Relaxed structures from a DFT study of the asymmetric 50.1° grain boundary (2 -3 0)/(-2 8 -7) (Σ39) in fluorite NiSi2

They can include metastable forms and reference structures, such as a clean host or a free molecule. Learned potentials proposed many of the starting structures, and made any amorphous part.

A form of the boundary (120 Ni and 240 Si atoms), relaxed in r2SCAN:
360
Lattice="10.0765 0 0.0059 4.3185 15.5705 0.0157 4.2834 -3.0418 30.7423" pbc="T T T"
Ni 3.628 12.972 0.021
Si 8.648 1.815 0.431
Si 9.35 4.41 0.405
Si 10.08 6.986 0.392
Si 10.796 9.574 0.365
Si 11.524 12.16 0.364
Si 12.263 14.761 0.407
Ni 7.19 3.616 0.749
Ni 8.638 8.771 0.718
Ni 10.1 13.971 0.713
Si 4.333 0.179 1.123
Si 5.052 2.789 1.142
Si 6.498 7.966 1.148
Si 7.228 10.57 1.111
Si 7.953 13.159 1.099
Si 5.778 5.413 1.162
Ni 5.069 9.767 1.433
Ni 6.482 14.936 1.395
Ni 3.618 4.603 1.493
Si 0.746 1.173 1.809
Si 1.443 3.804 1.868
Si 2.186 6.402 1.887
Si 2.923 8.976 1.865
Si 3.628 11.551 1.874
Si 4.34 14.147 1.883
Ni 10.097 5.605 2.24
Ni 11.553 10.756 2.214
Ni 8.692 0.371 2.266
Si 7.224 2.158 2.576
Si 8.652 7.395 2.629
Si 9.401 9.972 2.568
Si 10.127 12.562 2.601
Si 10.851 15.143 2.615
Si 7.951 4.774 2.669
Ni 5.081 1.362 2.99
Ni 6.517 6.579 3.041
Ni 8.001 11.769 2.956
Si 2.907 0.548 3.277
Si 3.659 3.184 3.344
Si 5.804 11.017 3.251
Si 6.51 13.531 3.275
Si 4.375 5.78 3.385
Si 5.088 8.416 3.351
Ni 1.501 2.35 3.623
Ni 4.359 12.747 3.706
Ni 2.941 7.616 3.75
Si 10.089 4.137 4.104
Si 10.834 6.78 4.089
Si 11.587 9.405 4.136
Si 12.284 11.949 4.103
Si 9.436 1.503 4.172
Si 13.027 14.527 4.175
Ni 7.973 3.264 4.378
Ni 9.405 8.621 4.414
Ni 10.873 13.723 4.406
Si 5.096 -0.128 4.831
Si 5.852 2.579 4.873
Si 7.191 7.884 4.903
Si 8.013 10.452 4.892
Si 6.677 5.14 4.994
Ni 5.814 9.747 5.04
Si 8.694 12.942 4.951
Ni 7.225 14.703 5.03
Ni 4.406 4.384 5.216
Si 1.47 0.978 5.528
Si 2.222 3.472 5.539
Si 2.951 6.177 5.567
Si 3.741 8.77 5.748
Si 4.422 11.49 5.719
Si 5.188 13.846 5.677
Ni 10.971 5.306 5.796
Ni 9.498 0.005 6.027
Ni 12.33 10.619 5.959
Si 7.892 1.71 6.178
Si 9.48 7.072 6.204
Si 10.118 9.838 6.269
Si 10.861 12.442 6.466
Si 11.599 14.826 6.621
Ni 5.734 1.06 6.659
Ni 7.263 6.583 6.729
Si 3.497 0.413 6.791
Si 5.001 6.125 6.845
Si 4.288 2.826 6.89
Ni 8.691 11.609 6.887
Si 6.543 10.732 6.966
Ni 5.709 8.435 7.066
Si 8.701 5.214 7.681
Si 8.907 2.885 7.826
Si 11.149 3.67 7.794
Si 10.757 8.28 7.957
Si 12.933 11.392 7.993
Ni 10.842 5.975 8.116
Ni 12.971 9.055 8.089
Ni 5.069 12.174 8.111
Si 15.007 14.642 8.114
Si 12.987 6.75 8.276
Si 7.305 12.92 8.495
Si 4.964 9.854 8.632
Si 2.854 2.021 8.698
Ni 2.841 -0.316 8.77
Si 5.107 0.451 8.934
Si 5.097 5.076 8.925
Si 7.18 8.216 8.865
Ni 5.047 2.792 9.041
Si 9.363 11.411 9.121
Ni 7.228 5.944 9.314
Si 11.527 14.544 9.343
Si 7.171 3.628 9.4
Ni 9.321 9.078 9.543
Si 9.345 6.782 9.633
Si 11.487 9.919 9.747
Ni 11.553 12.208 9.651
Si 13.718 13.042 9.809
Si 9.394 2.032 9.949
Ni 9.351 -0.259 9.956
Si 11.553 5.241 10.09
Si 13.647 8.367 10.23
Si 11.492 0.548 10.309
Ni 11.551 2.929 10.268
Si 5.768 11.57 10.331
Ni 3.626 6.054 10.468
Si 3.618 3.708 10.587
Ni 5.716 9.223 10.671
Si 3.599 -0.964 10.775
Si 5.777 6.887 10.763
Ni 7.904 12.293 10.796
Si 7.878 9.983 10.972
Si 5.786 2.114 11.071
Ni 5.754 -0.186 11.168
Si 10.083 13.065 11.152
Si 7.937 5.263 11.334
Si 7.903 0.58 11.508
Ni 7.93 2.934 11.524
Si 10.053 8.405 11.557
Ni 10.089 6.066 11.725
Si 12.23 11.557 11.715
Si 10.083 3.753 11.816
Ni 12.216 9.21 11.872
Si 10.072 -0.899 12.014
Si 12.234 6.89 12.027
Ni 14.41 12.352 12.03
Si 12.262 2.216 12.322
Si 14.36 10.04 12.251
Si 6.485 13.153 12.429
Ni 2.159 -0.094 12.463
Si 4.34 5.362 12.536
Ni 4.344 3.027 12.687
Si 6.46 8.509 12.729
Si 4.328 0.688 12.772
Ni 6.483 6.172 12.907
Si 8.62 11.619 12.91
Si 6.484 3.83 13.062
Ni 8.609 9.297 13.138
Si 6.474 -0.845 13.261
Si 8.631 6.969 13.269
Ni 10.772 12.404 13.343
Si 10.772 10.089 13.459
Si 8.648 2.266 13.577
Ni 8.637 -0.05 13.664
Si 12.95 13.196 13.683
Si 10.807 5.394 13.794
Ni 10.812 3.068 13.928
Si 12.951 8.543 13.972
Si 10.793 0.743 14.058
Ni 12.959 6.209 14.141
Si 15.106 11.679 14.177
Si 12.964 3.878 14.279
Ni 5.017 9.35 14.364
Si 2.876 -0.77 14.544
Si 5.025 7.025 14.497
Ni 7.189 12.479 14.554
Si 7.168 10.163 14.714
Si 5.054 2.347 14.785
Ni 5.039 0.031 14.928
Si 7.194 5.48 15.012
Si 9.346 13.269 14.966
Ni 7.203 3.156 15.181
Si 9.334 8.612 15.228
Si 7.205 0.817 15.284
Ni 9.348 6.277 15.371
Si 9.363 3.943 15.515
Si 11.491 11.737 15.459
Ni 11.493 9.399 15.561
Si 11.503 7.075 15.73
Si 9.35 -0.715 15.776
Ni 13.657 12.524 15.814
Si 11.528 2.391 16.028
Si 13.643 10.207 15.957
Ni 11.508 0.076 16.188
Si 13.671 5.53 16.246
Si 15.82 13.325 16.198
Ni 13.68 3.205 16.379
Si 5.733 8.677 16.464
Si 3.59 0.875 16.565
Ni 5.738 6.345 16.601
Si 7.904 11.811 16.685
Si 5.746 4.012 16.77
Ni 7.885 9.486 16.814
Si 7.889 7.161 16.948
Si 5.746 -0.641 17.06
Ni 10.059 12.604 17.078
Si 10.048 10.289 17.165
Si 7.925 2.466 17.283
Ni 7.924 0.15 17.4
Si 10.066 5.586 17.473
Si 12.222 13.399 17.481
Ni 10.088 3.257 17.604
Si 12.213 8.725 17.68
Si 10.077 0.935 17.832
Ni 12.213 6.382 17.835
Si 12.237 4.046 18.014
Si 14.368 11.867 17.97
Ni 14.353 9.527 18.056
Si 14.357 7.193 18.207
Si 12.212 -0.598 18.313
Ni 16.538 12.648 18.279
Si 6.434 10.338 18.42
Si 4.336 2.515 18.491
Ni 4.287 0.202 18.712
Si 6.463 5.664 18.715
Si 8.624 13.454 18.728
Ni 6.48 3.345 18.87
Si 8.613 8.801 18.927
Si 6.467 0.998 19.028
Ni 8.607 6.489 19.017
Si 8.643 4.149 19.185
Ni 10.767 9.62 19.219
Si 10.794 11.975 19.235
Si 10.76 7.292 19.408
Si 8.614 -0.511 19.591
Ni 12.943 12.74 19.575
Si 12.91 10.441 19.671
Si 10.818 2.572 19.771
Ni 10.793 0.261 19.946
Si 12.919 5.667 19.979
Si 15.097 13.518 19.968
Ni 12.98 3.331 20.072
Si 15.079 8.846 20.155
Ni 15.071 6.501 20.274
Si 12.929 0.985 20.412
Si 7.204 12.006 20.433
Si 5.05 4.187 20.512
Ni 7.146 9.625 20.474
Si 7.144 7.314 20.652
Si 9.302 10.523 20.793
Ni 9.346 12.813 20.787
Si 4.978 -0.487 20.934
Si 7.209 2.636 20.995
Ni 7.143 0.347 21.091
Si 9.351 5.773 21.109
Ni 9.376 3.477 21.199
Si 11.525 8.927 21.342
Si 7.169 -1.99 21.399
Ni 11.469 6.611 21.428
Si 9.334 1.143 21.621
Ni 13.649 9.763 21.701
Si 13.6 7.479 21.818
Si 13.59 12.104 21.808
Si 11.516 4.338 21.878
Si 15.842 10.534 22.045
Ni 15.855 12.87 21.972
Si 13.733 2.7 22.111
Si 11.391 -0.365 22.247
Si 5.709 5.804 22.466
Si 3.69 -2.087 22.628
Ni 13.628 0.381 22.631
Ni 7.855 6.58 22.627
Si 5.764 1.162 22.749
Ni 5.725 3.5 22.653
Si 7.94 4.274 22.785
Si 7.547 8.885 22.949
Si 9.789 9.67 22.916
Si 9.996 7.341 23.061
Ni 12.987 4.12 23.676
Si 12.153 1.822 23.776
Ni 10.005 0.946 23.855
Si 13.695 6.43 23.897
Si 14.409 9.729 23.852
Ni 11.433 5.972 24.014
Si 15.199 12.142 23.952
Si 7.097 -2.271 24.122
Ni 12.963 11.495 24.083
Si 7.835 0.113 24.276
Si 8.578 2.716 24.474
Si 9.217 5.483 24.538
Si 10.804 10.845 24.565
Ni 9.199 12.55 24.715
Ni 6.367 1.935 24.783
Ni 7.725 7.249 24.946
Si 14.274 1.065 25.024
Si 14.956 3.785 24.994
Si 13.508 -1.291 25.065
Si 15.745 6.377 25.176
Si 16.474 9.083 25.203
Si 17.226 11.576 25.215
Ni 14.29 8.171 25.526
Ni 11.472 -2.149 25.712
Ni 12.882 2.808 25.702
Si 12.02 7.414 25.748
Si 10.002 -0.387 25.791
Si 11.506 4.67 25.839
Si 10.684 2.102 25.85
Si 12.845 9.976 25.869
Si 13.6 12.682 25.911
Ni 7.823 -1.168 26.336
Ni 9.292 3.933 26.328
Ni 10.724 9.291 26.365
Si 5.669 -1.973 26.568
Si 6.413 0.606 26.64
Si 7.11 3.149 26.606
Si 8.608 8.417 26.638
Si 9.26 11.051 26.57
Si 7.862 5.775 26.653
Ni 14.338 -0.193 27.036
Ni 15.756 4.939 26.992
Ni 17.196 10.204 27.119
Si 13.609 4.139 27.391
Si 14.321 6.775 27.357
Si 15.038 9.371 27.398
Si 12.187 -0.976 27.468
Si 12.892 1.538 27.491
Si 15.79 12.007 27.465
Ni 12.179 5.976 27.701
Ni 10.695 0.786 27.786
Ni 13.615 11.192 27.753
Si 7.846 -2.589 28.127
Si 8.569 -0.008 28.141
Si 10.045 5.16 28.114
Si 10.746 7.781 28.073
Si 9.295 2.583 28.174
Si 11.473 10.396 28.166
Ni 7.144 1.799 28.528
Ni 8.599 6.949 28.502
Ni 10.004 12.183 28.476
Si 14.356 -1.592 28.859
Si 15.068 1.003 28.869
Si 15.773 3.579 28.877
Si 16.51 6.153 28.855
Si 17.254 8.751 28.875
Si 17.95 11.381 28.933
Ni 15.079 7.951 29.249
Ni 12.214 -2.381 29.347
Ni 13.628 2.788 29.309
Si 10.744 -0.605 29.643
Si 11.468 1.984 29.631
Si 12.198 4.589 29.594
Si 12.918 7.141 29.581
Si 13.644 9.765 29.6
Si 14.364 12.376 29.619
Ni 8.596 -1.417 30.029
Ni 10.058 3.784 30.025
Ni 11.506 8.938 29.993
Si 6.433 -2.206 30.336
Si 8.616 5.568 30.35
Si 9.346 8.144 30.337
Si 10.049 10.74 30.312
Si 7.172 0.395 30.378
Si 7.901 2.981 30.378
Ni 15.068 -0.417 30.721
Ni 6.443 4.743 30.742
